Relaxed crystal structures

V2Si2O7 (C2/m), relaxed in r2SCAN:
{"group": "C2/m", "cell": {"a": 6.284, "b": 8.205, "c": 4.637, "beta": 101.76}, "sites": [["V", "4g", 0, 0.3119, 0], ["Si", "4i", 0.2314, 0, 0.41], ["O", "2c", 0, 0, 0.5], ["O", "4i", 0.3984, 0, 0.7315], ["O", "8j", 0.243, 0.1656, 0.2172]]}

Ga2Si2O7 (C2/m), no spin, relaxed in r2SCAN:
{"group": "C2/m", "cell": {"a": 6.279, "b": 8.073, "c": 4.669, "beta": 105.14}, "sites": [["Ga", "4g", 0, 0.3111, 0], ["Si", "4i", 0.2248, 0, 0.4043], ["O", "2c", 0, 0, 0.5], ["O", "4i", 0.4077, 0, 0.7284], ["O", "8j", 0.2304, 0.1667, 0.2092]]}

Al2Si2O7 (P-1), no spin, relaxed in r2SCAN:
{"group": "P-1", "cell": {"a": 4.743, "b": 4.899, "c": 5.352, "alpha": 97.4, "beta": 103.84, "gamma": 104.4}, "sites": [["Al", "2i", 0.4611, 0.3763, 0.7263], ["Si", "2i", 0.0932, 0.8005, 0.7908], ["O", "1a", 0, 0, 0], ["O", "2i", 0.2321, 0.4251, 0.3945], ["O", "2i", 0.2927, 0.5968, 0.9247], ["O", "2i", 0.2955, 0.0047, 0.6525]]}

Co2Si2O7 (P-31m), relaxed in r2SCAN:
{"group": "P-31m", "cell": {"a": 4.679, "c": 6.417}, "sites": [["Co", "2c", "1/3", "2/3", 0], ["Si", "2e", 0, 0, 0.251], ["O", "1b", 0, 0, 0.5], ["O", "6k", 0.3344, 0, 0.1676]]}

Si2B2O7 (P-31m), relaxed in r2SCAN:
{"group": "P-31m", "cell": {"a": 4.398, "c": 5.76}, "sites": [["Si", "2c", "1/3", "2/3", 0], ["B", "2e", 0, 0, 0.2662], ["O", "1b", 0, 0, 0.5], ["O", "6k", 0.3314, 0, 0.1693]]}

Sc2Zr2O7 (Cmm2), relaxed in r2SCAN:
{"group": "Cmm2", "cell": {"a": 7.314, "b": 7.064, "c": 5.186}, "sites": [["Zr", "4d", 0.2681, 0, 0.266], ["Sc", "4e", 0, 0.2788, 0.7513], ["O", "2a", 0, 0, 0.337], ["O", "4c", 0.25, 0.25, 0.0316], ["O", "4c", 0.25, 0.25, 0.5423], ["O", "2b", 0, 0.5, -0.004], ["O", "2b", 0, 0.5, 0.4983]]}
